Relaxed structures from a DFT study of Ga on B's site beside a vacancy of N in free-standing monolayer h-BN

They can include metastable forms and reference structures, such as a clean host or a free molecule. Learned potentials proposed many of the starting structures, and made any amorphous part.

A slab (B80GaN80, charge -1), relaxed in r2SCAN+rVV10:
161
Lattice="22.4948 0 0 -11.2474 19.4811 0 0 0 16" pbc="T T F"
B 1.329 2.104 7.548
N 1.249 3.558 7.75
N 9.889 18.795 7.699
B 2.493 4.295 7.837
B 10.006 -0.001 7.945
B 12.489 -0.001 7.912
B 14.971 -0.001 7.901
B 17.449 -0.001 7.906
N 2.577 1.438 7.9
N 10.006 1.444 7.938
N 12.489 1.444 7.924
N 14.971 1.444 7.929
N 17.449 1.445 7.946
B 3.794 2.163 7.937
B 8.761 2.169 7.95
B 11.248 2.17 7.933
B 13.734 2.17 7.94
N 3.769 3.607 7.858
N 6.266 3.613 7.936
N 8.758 3.615 7.937
N 11.248 3.616 7.943
B 5.008 4.328 7.898
B 7.507 4.336 7.932
B 10.001 4.339 7.941
N 2.499 5.748 7.904
N 5.006 5.773 7.903
N 7.505 5.781 7.923
N 10.001 5.784 7.949
B 3.745 6.476 7.915
B 6.251 6.497 7.92
B 8.751 6.506 7.941
N 3.748 7.924 7.938
N 6.251 7.941 7.933
B 4.996 8.652 7.939
B 7.499 8.669 7.946
N 4.997 10.097 7.946
B 6.246 10.826 7.942
N 3.744 12.254 7.937
N 6.246 12.268 7.929
B 2.495 12.973 7.945
B 4.993 12.982 7.919
B 7.496 13.002 7.933
N 2.492 14.416 7.92
N 4.987 14.422 7.895
N 7.491 14.44 7.912
B 1.246 15.139 7.934
B 3.74 15.142 7.895
B 6.237 15.152 7.886
B 8.743 15.182 7.917
N 1.243 16.583 7.914
N 3.731 16.584 7.88
N 6.222 16.588 7.863
N 8.73 16.614 7.871
B 0 17.308 7.934
B 2.488 17.309 7.894
B 4.978 17.311 7.873
B 7.472 17.32 7.858
B 9.983 17.391 7.85
N 0 18.753 7.923
N 2.48 18.753 7.895
N 4.957 18.753 7.887
N 7.424 18.754 7.877
B 8.673 19.474 7.881
B 5.047 -0.001 8.047
B 7.524 -0.001 8
Ga 0 0.599 8.004
N 5.047 1.445 8.013
N 7.525 1.444 7.978
B 6.276 2.168 7.977
B 16.219 2.168 7.963
B 18.701 2.162 8.043
N 13.738 3.615 7.969
N 16.229 3.613 8.017
B 0 4.255 8.005
B 12.494 4.339 7.967
B 14.989 4.336 8.009
N 0 5.724 8.01
N 12.495 5.784 7.992
N 14.99 5.781 8.042
B 1.243 6.456 7.955
B 11.248 6.508 7.98
B 13.744 6.505 8.029
N 1.247 7.909 7.978
N 8.751 7.95 7.953
N 11.248 7.953 8
B 0 8.631 8.022
B 2.494 8.636 7.961
B 9.999 8.677 7.982
B 12.496 8.677 8.036
N 0 10.08 8.024
N 2.497 10.084 7.97
N 7.5 10.112 7.95
N 9.999 10.12 7.992
B -1.247 10.803 8.047
B 1.248 10.803 7.992
B 3.745 10.811 7.951
B 8.749 10.844 7.967
B 11.247 10.85 8.026
N -1.247 12.248 8.038
N 1.248 12.248 7.981
N 8.75 12.286 7.96
N 11.247 12.292 8.029
B 0 12.971 7.998
B 9.999 13.025 7.984
N -2.492 14.416 8.037
N 0 14.415 7.975
N 9.999 14.465 7.965
B -1.246 15.139 7.994
B 11.248 15.219 8.016
N -3.73 16.584 8.041
N -1.243 16.583 7.97
N 11.248 16.661 8.01
B -2.488 17.309 7.996
N -4.956 18.753 8.042
N -2.48 18.753 7.978
N 19.918 1.437 8.091
N 18.725 3.605 8.131
B 17.487 4.327 8.083
N -2.499 5.747 8.109
N 17.489 5.772 8.096
B -1.243 6.456 8.07
B 16.244 6.496 8.076
B 18.75 6.476 8.101
N -3.748 7.924 8.095
N -1.247 7.909 8.061
N 13.744 7.95 8.053
N 16.244 7.941 8.087
B -2.494 8.636 8.08
B -4.996 8.652 8.095
B 14.996 8.668 8.078
N -4.997 10.096 8.097
N -2.496 10.084 8.074
N 12.496 10.12 8.053
N 14.995 10.112 8.091
B -6.246 10.826 8.098
B -3.744 10.811 8.086
B 13.746 10.843 8.078
N -6.245 12.268 8.1
N -3.744 12.254 8.081
N 13.745 12.286 8.086
B -7.496 13.002 8.096
B -4.992 12.982 8.09
B -2.495 12.974 8.053
B 12.495 13.025 8.064
N -7.49 14.44 8.099
N -4.986 14.422 8.085
N 12.496 14.466 8.073
B -3.739 15.143 8.056
B -8.742 15.183 8.1
B -6.236 15.152 8.098
N -8.728 16.615 8.131
N -6.22 16.588 8.101
B -7.471 17.32 8.121
B -4.977 17.311 8.063
N -7.422 18.754 8.094
B -8.671 19.475 8.109
B 20.001 4.294 8.166
B -9.981 17.392 8.159
N -1.251 3.557 8.255
N -9.885 18.796 8.306
B 21.164 2.103 8.452

A slab (B80GaN80, charge -1), relaxed in r2SCAN+rVV10:
161
Lattice="22.4948 0 0 -11.2474 19.4811 0 0 0 16" pbc="T T F"
Ga 0.001 0.392 7.17
N -9.895 18.745 7.987
N 9.898 18.746 7.987
N 11.249 16.601 8.095
B -9.982 17.344 8.142
B 9.984 17.344 8.139
N 10 14.43 8.346
B 11.248 15.174 8.259
N 11.248 12.261 8.437
B 10 12.994 8.421
B 12.496 12.994 8.432
N 12.496 14.43 8.356
B -8.752 15.158 8.438
B 8.753 15.158 8.422
N -8.748 16.589 8.41
N 8.749 16.588 8.399
B -8.78 19.459 8.435
B 8.782 19.459 8.434
N -1.212 3.615 8.502
N 1.212 3.616 8.492
B 2.463 4.317 8.544
B 0 4.369 8.485
N 0 5.807 8.487
N 2.486 5.773 8.529
B -1.249 6.51 8.525
B 1.249 6.51 8.511
N 1.25 7.954 8.538
N 9.998 10.094 8.53
N 12.498 10.094 8.544
B 8.749 10.821 8.523
B 11.248 10.821 8.503
B 13.747 10.822 8.549
N 8.75 12.262 8.486
N 13.746 12.263 8.51
B 7.502 12.989 8.527
N 7.501 14.427 8.527
N 2.357 1.431 8.63
N 20.139 1.43 8.634
B -1.033 2.162 8.563
B 1.034 2.162 8.557
N 3.705 3.595 8.639
B -2.463 4.317 8.563
N -2.485 5.773 8.554
N 4.981 5.762 8.613
N 17.514 5.762 8.647
B -3.734 6.488 8.601
B 3.734 6.488 8.567
B 6.233 6.482 8.622
B 8.739 6.483 8.649
N -3.744 7.937 8.603
N 3.744 7.937 8.566
N 6.242 7.929 8.592
N 8.744 7.927 8.602
N 11.248 7.927 8.611
N 13.751 7.928 8.628
N 16.253 7.929 8.632
N -1.25 7.954 8.554
B -4.994 8.655 8.62
B -2.499 8.666 8.591
B 0 8.671 8.561
B 2.499 8.666 8.563
B 4.994 8.655 8.579
B 7.494 8.651 8.583
B 9.996 8.651 8.581
B 12.499 8.651 8.595
B 15.002 8.652 8.618
N -4.998 10.1 8.624
N -2.5 10.11 8.622
N 0 10.114 8.604
N 2.5 10.11 8.594
N 4.998 10.1 8.582
N 7.497 10.096 8.556
N 14.998 10.096 8.592
B -6.249 10.822 8.609
B -3.751 10.828 8.638
B -1.25 10.832 8.634
B 1.251 10.832 8.62
B 3.751 10.828 8.602
B 6.249 10.822 8.569
N -6.25 12.264 8.611
N 3.751 12.27 8.634
N 6.25 12.264 8.573
B -7.501 12.989 8.557
B 5.003 12.991 8.62
N -7.501 14.427 8.553
B -6.258 15.155 8.637
B 6.258 15.155 8.611
B -7.517 17.318 8.575
B 7.517 17.318 8.562
N 7.512 18.756 8.646
N 4.93 1.441 8.746
N 17.565 1.441 8.749
B 3.636 2.144 8.68
B 18.859 2.143 8.689
N 6.218 3.599 8.716
N 8.733 3.602 8.749
N 16.277 3.599 8.735
N 18.79 3.594 8.659
B 4.96 4.311 8.657
B 7.474 4.317 8.71
B 9.99 4.319 8.732
B 12.505 4.319 8.74
B 15.021 4.317 8.73
B 17.535 4.311 8.682
N 7.486 5.762 8.661
N 9.993 5.763 8.683
N 12.502 5.763 8.694
N 15.01 5.762 8.689
B 11.248 6.484 8.663
B 13.756 6.483 8.671
B 16.263 6.482 8.657
N -3.751 12.27 8.668
N -1.25 12.274 8.679
N 1.251 12.274 8.666
B -5.003 12.991 8.655
B -2.502 12.994 8.697
B 0 12.995 8.697
B 2.503 12.994 8.673
N -5.003 14.431 8.685
N -2.502 14.436 8.74
N 0 14.437 8.745
N 2.503 14.436 8.719
N 5.003 14.431 8.654
B -3.757 15.156 8.737
B 3.757 15.156 8.713
N -6.258 16.593 8.673
N 6.258 16.593 8.653
B 5.017 17.318 8.74
N -7.512 18.756 8.653
B 6.286 19.475 8.745
B 7.475 -0.001 8.814
B 9.99 0 8.826
B 12.505 0 8.824
N 7.465 1.443 8.798
N 9.988 1.443 8.813
N 12.507 1.443 8.814
N 15.03 1.442 8.801
B 6.192 2.154 8.757
B 8.724 2.158 8.789
B 11.248 2.159 8.798
B 13.771 2.158 8.794
B 16.303 2.153 8.765
N 11.248 3.602 8.762
N 13.762 3.601 8.761
B -1.252 15.158 8.766
B 1.253 15.158 8.756
N -3.757 16.598 8.78
N -1.253 16.6 8.804
N 1.253 16.6 8.797
N 3.758 16.597 8.761
B -5.017 17.318 8.757
B -2.509 17.32 8.809
B 0 17.32 8.814
B 2.51 17.319 8.797
N -5.018 18.761 8.799
N -2.51 18.763 8.827
N 0 18.763 8.83
N 2.511 18.762 8.821
N 5.018 18.76 8.789
B -6.285 19.476 8.751
B 3.772 19.479 8.809

A slab (B80GaN80, charge -1), relaxed in HSE06:
161
Lattice="22.4557 0 0 -11.2278 19.4472 0 0 0 16" pbc="T T F"
Ga -0.004 0.373 7.148
N -9.878 18.709 7.994
N 9.875 18.707 8
N 11.227 16.571 8.127
B -9.965 17.312 8.162
B 9.963 17.311 8.172
B 11.227 15.148 8.298
N 9.982 14.405 8.401
N 12.473 14.405 8.385
N -8.734 16.559 8.429
B -8.769 19.426 8.445
N -1.209 3.612 8.523
N 1.21 3.612 8.538
B 0.001 4.364 8.523
N 0.001 5.8 8.531
B 11.228 10.802 8.534
N 11.228 12.24 8.475
N 13.722 12.242 8.52
B 9.982 12.972 8.476
B 12.473 12.971 8.458
B -8.737 15.132 8.458
B 8.737 15.132 8.485
N 8.734 16.559 8.451
B 8.768 19.426 8.452
N 2.347 1.43 8.646
N 20.109 1.431 8.643
B -1.029 2.163 8.575
B 1.029 2.164 8.584
B -2.459 4.312 8.57
B 2.459 4.312 8.598
N -2.481 5.765 8.561
N 2.482 5.765 8.597
N 17.484 5.753 8.63
B -3.727 6.478 8.594
B -1.246 6.501 8.551
B 1.247 6.501 8.572
B 3.728 6.478 8.643
B 16.234 6.471 8.636
N -3.737 7.925 8.597
N -1.247 7.943 8.582
N 1.249 7.942 8.605
N 11.228 7.914 8.626
N 13.727 7.914 8.616
N 16.225 7.916 8.612
B -4.985 8.641 8.607
B 9.979 8.637 8.618
B 12.477 8.636 8.599
B 14.976 8.637 8.603
B -2.494 8.654 8.603
B 0.001 8.658 8.611
B 2.495 8.653 8.644
N -4.989 10.084 8.616
N -2.495 10.095 8.637
N 7.485 10.079 8.636
N 9.98 10.077 8.576
N 12.476 10.076 8.555
N 14.972 10.079 8.583
B -6.238 10.804 8.602
B -3.744 10.811 8.642
B 8.733 10.803 8.589
B 13.723 10.803 8.552
N -6.239 12.244 8.61
N 8.735 12.242 8.557
B -7.488 12.967 8.563
B 7.489 12.968 8.609
N -7.488 14.403 8.564
N 7.489 14.403 8.605
B -6.247 15.13 8.646
B -7.505 17.289 8.588
B 7.505 17.289 8.613
B 3.626 2.14 8.706
B 18.83 2.141 8.694
N 3.697 3.589 8.684
N 16.25 3.594 8.723
N 18.759 3.59 8.655
B 4.951 4.304 8.707
B 7.461 4.31 8.744
B 9.972 4.312 8.746
B 12.484 4.312 8.735
B 14.995 4.31 8.715
B 17.505 4.305 8.67
N 4.972 5.752 8.68
N 7.472 5.753 8.709
N 9.976 5.754 8.702
N 12.48 5.753 8.687
N 14.984 5.753 8.669
B 6.222 6.472 8.687
B 8.724 6.472 8.688
B 11.228 6.473 8.672
B 13.732 6.472 8.657
N 3.738 7.925 8.652
N 6.231 7.916 8.671
N 8.729 7.914 8.653
B 4.986 8.642 8.668
B 7.481 8.637 8.653
N 0.001 10.099 8.656
N 2.496 10.094 8.679
N 4.99 10.084 8.678
B -1.248 10.815 8.668
B 1.249 10.815 8.69
B 3.745 10.81 8.696
B 6.239 10.804 8.661
N 6.24 12.244 8.667
N -3.744 12.25 8.676
N -1.248 12.255 8.714
N 1.249 12.255 8.735
N 3.745 12.25 8.727
B -4.994 12.97 8.659
B -2.498 12.973 8.718
B 0 12.975 8.749
B 4.996 12.97 8.713
N -4.994 14.408 8.693
N 4.995 14.408 8.741
B 6.248 15.13 8.689
N -6.247 16.565 8.683
N 6.248 16.566 8.717
N -7.501 18.725 8.664
N 7.501 18.726 8.68
B 7.461 0 8.827
B 9.972 0.001 8.842
B 12.484 0.001 8.845
B 14.995 0 8.835
N 4.919 1.44 8.764
N 7.451 1.441 8.814
N 9.97 1.442 8.824
N 12.486 1.442 8.822
N 15.005 1.442 8.81
N 17.537 1.441 8.759
B 6.179 2.15 8.78
B 8.708 2.155 8.804
B 11.228 2.156 8.805
B 13.748 2.155 8.796
B 16.277 2.151 8.767
N 6.206 3.593 8.752
N 8.717 3.596 8.769
N 11.228 3.597 8.765
N 13.739 3.596 8.752
B 2.499 12.973 8.754
N -2.498 14.412 8.761
N 0 14.414 8.793
N 2.499 14.412 8.793
B -3.751 15.132 8.751
B -1.25 15.133 8.798
B 1.251 15.133 8.813
B 3.751 15.132 8.789
N -3.751 16.57 8.793
N -1.251 16.573 8.831
N 1.251 16.573 8.843
N 3.752 16.571 8.824
B -5.009 17.289 8.768
B -2.505 17.291 8.826
B 0 17.292 8.845
B 2.506 17.291 8.845
B 5.01 17.29 8.796
N -5.011 18.729 8.81
N -2.507 18.731 8.842
N 5.011 18.73 8.827
B -6.276 19.443 8.763
B 6.277 19.444 8.773
N 0 18.732 8.852
N 2.507 18.732 8.852

A slab (B80GaN80, charge -1), relaxed in HSE06:
161
Lattice="22.4557 0 0 -11.2278 19.4472 0 0 0 16" pbc="T T F"
B 1.336 2.097 7.559
N 1.25 3.55 7.748
N 9.869 18.761 7.674
B 2.491 4.287 7.832
N 6.21 16.559 7.844
N 8.714 16.585 7.844
B 7.459 17.29 7.834
B 9.964 17.36 7.831
B 14.944 -0.001 7.918
B 17.416 0 7.895
N 2.578 1.435 7.922
N 14.943 1.442 7.944
N 17.415 1.442 7.938
N 3.765 3.599 7.86
N 6.257 3.607 7.95
B 5.001 4.32 7.898
N 2.495 5.737 7.888
N 4.998 5.763 7.889
N 7.493 5.771 7.932
B 1.241 6.443 7.934
B 3.739 6.464 7.892
B 6.241 6.486 7.909
B 8.736 6.495 7.949
N 1.245 7.894 7.945
N 3.741 7.91 7.901
N 6.241 7.928 7.906
N 8.736 7.937 7.943
B 2.489 8.62 7.921
B 4.987 8.637 7.9
B 7.486 8.654 7.921
N 2.492 10.065 7.923
N 4.989 10.079 7.897
N 7.487 10.095 7.915
B 3.738 10.791 7.906
B 6.236 10.807 7.9
B 8.734 10.826 7.934
N 3.737 12.232 7.902
N 6.235 12.247 7.89
N 8.735 12.265 7.923
B 2.49 12.95 7.922
B 4.984 12.959 7.888
B 7.483 12.979 7.896
N 2.487 14.39 7.918
N 4.978 14.397 7.876
N 7.478 14.415 7.878
N 9.983 14.441 7.937
B 1.244 15.112 7.95
B 3.733 15.116 7.892
B 6.226 15.125 7.863
B 8.728 15.156 7.887
N 1.241 16.553 7.949
N 3.723 16.555 7.889
B 2.483 17.278 7.921
B 4.968 17.281 7.87
N 2.475 18.72 7.928
N 4.947 18.72 7.887
N 7.409 18.721 7.854
B 8.656 19.441 7.857
B 9.989 -0.001 8.009
B 12.467 -0.001 7.96
Ga -0.001 0.593 8.006
N 5.041 1.442 8.038
N 7.513 1.441 8.023
N 9.989 1.442 7.999
N 12.467 1.442 7.969
B 3.791 2.159 7.953
B 6.268 2.164 8.004
B 8.747 2.166 8
B 11.228 2.167 7.984
B 13.709 2.166 7.967
B 16.188 2.165 7.966
B 18.664 2.159 8.031
N 8.743 3.609 7.979
N 11.228 3.61 7.986
N 13.713 3.609 7.991
N 16.199 3.607 8.022
B 0 4.244 7.998
B 7.495 4.329 7.954
B 9.984 4.332 7.979
B 12.472 4.333 7.994
B 14.961 4.329 8.019
N 0 5.712 7.997
N 9.983 5.775 7.972
N 12.473 5.775 8.007
N 14.963 5.772 8.046
B 11.228 6.498 7.991
B 13.72 6.495 8.032
N -1.244 7.894 8.046
N 11.228 7.94 7.994
N 13.72 7.937 8.044
B 0 8.615 7.994
B 9.981 8.663 7.967
B 12.475 8.663 8.022
N 0 10.061 7.991
N 9.982 10.104 7.964
N 12.474 10.104 8.029
B -1.245 10.784 8.027
B 1.245 10.783 7.954
B 11.228 10.832 7.997
N -1.245 12.226 8.024
N 1.245 12.226 7.952
N 11.228 12.272 7.999
B 0 12.947 7.987
B 9.983 13.003 7.952
B 12.474 13.003 8.048
N 0 14.389 7.985
B -1.243 15.112 8.021
B 11.228 15.194 8.004
N -1.241 16.553 8.019
N 11.228 16.633 8.006
B 0 17.278 7.984
N -2.475 18.72 8.041
N 0 18.72 7.984
B 5.04 0 8.088
B 7.513 -0.001 8.053
N 19.878 1.436 8.072
N 18.69 3.6 8.122
B 17.455 4.321 8.08
N -2.496 5.738 8.103
N 17.457 5.763 8.093
B -1.241 6.443 8.058
B 16.215 6.486 8.074
B 18.717 6.465 8.096
N -3.741 7.91 8.088
N 16.215 7.928 8.082
B -4.987 8.637 8.089
B -2.489 8.62 8.068
B 14.97 8.654 8.068
N -4.988 10.079 8.091
N -2.492 10.065 8.061
N 14.969 10.095 8.077
B -6.235 10.808 8.091
B -3.738 10.791 8.08
B 13.722 10.826 8.06
N -6.234 12.247 8.102
N -3.737 12.232 8.081
N 13.721 12.265 8.074
B -7.483 12.979 8.1
B -4.984 12.959 8.099
B -2.49 12.95 8.055
N -7.477 14.415 8.121
N -4.978 14.397 8.11
N -2.487 14.391 8.056
N 12.474 14.441 8.069
B -6.225 15.125 8.131
B -3.732 15.116 8.087
B -8.727 15.156 8.118
N -6.209 16.559 8.149
N -3.723 16.555 8.088
B -4.968 17.281 8.113
B -2.483 17.278 8.051
N -7.408 18.722 8.142
N -4.946 18.72 8.091
B -8.655 19.44 8.142
N -1.252 3.551 8.246
B 19.964 4.288 8.158
N -8.713 16.585 8.164
B -7.457 17.29 8.165
B -9.963 17.36 8.179
N -9.867 18.762 8.335
B 21.118 2.1 8.441

A slab (B80GaN80, charge -2, net moment 1 μB), relaxed in r2SCAN+rVV10:
161
Lattice="22.4948 0 0 -11.2474 19.4811 0 0 0 16" pbc="T T F"
Ga 0 0.389 7.157
N -9.895 18.745 7.979
N 9.896 18.745 7.978
N 11.248 16.601 8.087
B -9.982 17.343 8.134
B 9.983 17.343 8.133
N 10 14.43 8.344
N 12.496 14.43 8.345
B 11.248 15.173 8.252
N 11.248 12.26 8.43
B 10 12.993 8.419
B 12.495 12.993 8.421
B -8.752 15.157 8.427
B 8.752 15.157 8.424
N -8.749 16.588 8.401
N 8.749 16.588 8.398
B -8.781 19.459 8.428
B 8.781 19.459 8.427
N -1.212 3.615 8.49
N 1.212 3.615 8.49
B -2.463 4.317 8.547
B 2.464 4.317 8.547
B 0 4.369 8.477
N -2.485 5.773 8.535
N 0 5.806 8.48
N 2.486 5.773 8.535
B -1.249 6.51 8.511
B 1.249 6.51 8.511
N -1.25 7.954 8.54
N 1.25 7.954 8.539
N 9.998 10.093 8.53
N 12.498 10.093 8.531
B 8.749 10.821 8.53
B 11.248 10.82 8.496
B 13.747 10.821 8.532
N 8.75 12.262 8.492
N 13.746 12.262 8.494
B 7.502 12.988 8.538
B 14.993 12.988 8.541
N -7.501 14.427 8.539
N 7.501 14.427 8.536
N 2.357 1.43 8.625
N 20.139 1.43 8.624
B -1.035 2.162 8.551
B 1.035 2.162 8.552
N 3.705 3.594 8.644
N 18.79 3.594 8.644
N 4.981 5.761 8.625
N 17.514 5.761 8.626
B -3.734 6.488 8.58
B 3.734 6.488 8.578
B 6.233 6.482 8.635
B 16.262 6.482 8.636
N -3.744 7.936 8.581
N 3.744 7.936 8.579
N 6.242 7.928 8.607
N 8.744 7.927 8.61
N 11.248 7.927 8.607
N 13.751 7.927 8.612
N 16.253 7.928 8.61
B -4.994 8.655 8.598
B -2.499 8.666 8.574
B 0 8.671 8.556
B 2.499 8.666 8.572
B 4.994 8.655 8.595
B 7.494 8.651 8.596
B 9.996 8.65 8.582
B 12.499 8.65 8.583
B 15.001 8.651 8.598
N -4.998 10.1 8.603
N -2.5 10.11 8.607
N 0 10.114 8.602
N 2.5 10.11 8.606
N 4.998 10.1 8.601
N 7.498 10.095 8.569
N 14.998 10.095 8.572
B -6.249 10.821 8.589
B -3.751 10.827 8.622
B -1.25 10.832 8.627
B 1.251 10.832 8.626
B 3.751 10.827 8.619
B 6.249 10.821 8.586
N -6.25 12.264 8.593
N 6.25 12.264 8.59
B -5.003 12.99 8.642
B 5.003 12.99 8.638
B -6.258 15.154 8.627
B 6.258 15.154 8.624
B -7.517 17.317 8.568
B 7.517 17.317 8.565
N -7.512 18.755 8.648
N 7.513 18.755 8.646
N 4.93 1.441 8.747
N 17.565 1.441 8.746
B 3.637 2.143 8.68
B 18.858 2.143 8.679
N 6.218 3.599 8.724
N 16.277 3.599 8.724
B 4.961 4.311 8.666
B 7.475 4.316 8.719
B 9.99 4.319 8.738
B 12.505 4.319 8.738
B 15.021 4.316 8.72
B 17.534 4.311 8.666
N 7.486 5.762 8.672
N 9.993 5.763 8.687
N 12.502 5.763 8.687
N 15.01 5.762 8.673
B 8.739 6.483 8.657
B 11.248 6.483 8.661
B 13.756 6.483 8.658
N -3.751 12.27 8.655
N -1.25 12.274 8.677
N 1.251 12.274 8.676
N 3.751 12.27 8.652
B -2.502 12.993 8.691
B 0 12.995 8.703
B 2.503 12.993 8.689
N -5.003 14.431 8.676
N -2.502 14.435 8.739
N 2.503 14.435 8.737
N 5.003 14.431 8.672
B -3.757 15.156 8.735
B 3.757 15.156 8.732
N -6.258 16.593 8.667
N 6.258 16.593 8.663
B -6.285 19.475 8.75
B 6.286 19.475 8.747
B 9.99 -0.001 8.837
B 12.505 -0.001 8.836
N 7.465 1.442 8.805
N 9.988 1.443 8.822
N 12.507 1.443 8.822
N 15.03 1.442 8.804
B 6.192 2.153 8.762
B 8.724 2.157 8.797
B 11.248 2.159 8.805
B 13.771 2.157 8.797
B 16.303 2.153 8.762
N 8.733 3.601 8.757
N 11.248 3.602 8.766
N 13.762 3.601 8.757
N 0 14.437 8.755
B -1.252 15.157 8.772
B 1.253 15.157 8.771
N -3.758 16.597 8.781
N -1.253 16.599 8.814
N 1.253 16.599 8.813
N 3.758 16.597 8.778
B -5.017 17.317 8.756
B -2.509 17.319 8.815
B 0 17.32 8.827
B 2.509 17.319 8.813
B 5.017 17.317 8.753
N -5.018 18.76 8.8
N -2.51 18.762 8.836
N 0 18.763 8.843
N 2.511 18.762 8.834
N 5.019 18.76 8.798
B -3.772 19.479 8.82
B 3.772 19.479 8.818

A slab (B80GaN80, charge -2, net moment 1 μB), relaxed in HSE06:
161
Lattice="22.4557 0 0 -11.2278 19.4472 0 0 0 16" pbc="T T F"
Ga 0.003 0.381 7.139
N -9.875 18.712 7.985
N 9.878 18.713 7.982
N 11.229 16.574 8.093
B -9.963 17.314 8.143
B 9.966 17.314 8.137
N 9.983 14.405 8.335
N 12.474 14.405 8.342
B 11.229 15.148 8.25
N 11.229 12.239 8.42
B 9.983 12.97 8.406
B 12.474 12.97 8.414
B -8.737 15.131 8.428
B 8.738 15.131 8.415
N -8.733 16.56 8.411
N 8.734 16.56 8.398
B -8.768 19.426 8.445
B 8.77 19.426 8.44
N -1.209 3.611 8.533
N 1.21 3.611 8.528
B 0 4.363 8.515
N 0 5.798 8.507
B -1.247 6.5 8.531
B 1.248 6.499 8.523
N -1.248 7.941 8.54
N 1.249 7.941 8.532
B 0 8.657 8.544
N 9.981 10.076 8.524
N 12.476 10.076 8.532
B 8.734 10.801 8.514
B 11.229 10.801 8.491
B 13.722 10.802 8.529
N 8.735 12.241 8.472
N 13.722 12.241 8.486
B 7.49 12.966 8.514
B 14.967 12.966 8.532
N -7.488 14.403 8.535
N 7.488 14.402 8.516
N 2.347 1.43 8.648
N 20.11 1.43 8.647
B -1.029 2.163 8.582
B 1.03 2.163 8.58
B -2.459 4.311 8.586
B 2.46 4.311 8.577
N -2.481 5.764 8.566
N 2.482 5.764 8.553
N 4.972 5.752 8.643
B -3.728 6.477 8.604
B 3.729 6.477 8.586
B 6.223 6.471 8.647
N -3.737 7.924 8.589
N 3.738 7.924 8.569
N 6.232 7.915 8.603
N 8.729 7.914 8.617
N 11.228 7.913 8.624
N 13.727 7.914 8.633
N 16.225 7.915 8.627
B -4.986 8.64 8.603
B 4.987 8.64 8.58
B 7.482 8.636 8.589
B 9.979 8.635 8.588
B 12.477 8.635 8.596
B 14.975 8.636 8.61
B -2.495 8.652 8.569
B 2.496 8.652 8.555
N -4.989 10.083 8.595
N -2.495 10.094 8.588
N 0 10.098 8.574
N 2.496 10.094 8.574
N 4.99 10.083 8.572
N 7.485 10.078 8.551
N 14.972 10.078 8.571
B -6.239 10.803 8.581
B -3.745 10.81 8.603
B -1.248 10.815 8.599
B 1.249 10.815 8.591
B 3.746 10.81 8.584
B 6.24 10.803 8.559
N -6.238 12.243 8.58
N -3.744 12.25 8.631
N 6.239 12.243 8.559
N -1.248 12.255 8.642
N 1.249 12.255 8.634
N 3.745 12.25 8.613
B -4.995 12.969 8.624
B 2.499 12.973 8.649
B 4.996 12.969 8.604
N 4.995 14.407 8.642
B -6.247 15.129 8.623
B 6.248 15.129 8.603
B -7.505 17.289 8.58
B 7.506 17.289 8.567
B 3.627 2.14 8.708
B 18.83 2.14 8.71
N 3.697 3.589 8.674
N 18.759 3.588 8.682
B 4.952 4.304 8.693
B 17.505 4.304 8.705
N 7.473 5.753 8.696
N 9.976 5.754 8.719
N 12.481 5.754 8.724
N 14.984 5.753 8.711
N 17.485 5.752 8.661
B 8.725 6.472 8.678
B 11.228 6.473 8.69
B 13.732 6.472 8.69
B 16.234 6.471 8.667
B -2.498 12.973 8.662
B 0.001 12.975 8.665
N -4.994 14.407 8.661
N -2.498 14.412 8.713
N 0.001 14.414 8.721
N 2.499 14.412 8.701
B -3.751 15.131 8.72
B -1.25 15.133 8.747
B 1.251 15.133 8.741
B 3.752 15.131 8.703
N -6.248 16.565 8.673
N 6.248 16.565 8.654
B 5.01 17.289 8.749
N -7.502 18.724 8.668
N 7.503 18.724 8.659
B 7.461 0 8.845
B 14.996 -0.001 8.839
N 4.919 1.439 8.776
N 7.451 1.441 8.839
N 15.006 1.44 8.838
N 17.538 1.439 8.776
B 6.18 2.151 8.795
B 8.708 2.156 8.834
B 11.228 2.157 8.844
B 13.749 2.155 8.835
B 16.277 2.151 8.797
N 6.206 3.593 8.757
N 8.717 3.596 8.795
N 11.228 3.597 8.807
N 13.739 3.596 8.8
N 16.251 3.593 8.765
B 7.462 4.31 8.752
B 9.973 4.313 8.776
B 12.484 4.313 8.779
B 14.995 4.31 8.761
N -3.751 16.57 8.779
N -1.25 16.572 8.804
N 1.252 16.572 8.797
N 3.752 16.57 8.764
B -5.009 17.289 8.765
B -2.505 17.291 8.817
B 0.001 17.292 8.823
B 2.506 17.291 8.807
N -5.011 18.729 8.821
N 2.508 18.731 8.848
N 5.012 18.728 8.811
B -6.277 19.443 8.773
B 6.278 19.442 8.766
B 9.973 0.002 8.861
B 12.484 0.001 8.859
N 9.97 1.441 8.858
N 12.487 1.441 8.858
N -2.507 18.731 8.855
N 0.001 18.731 8.859
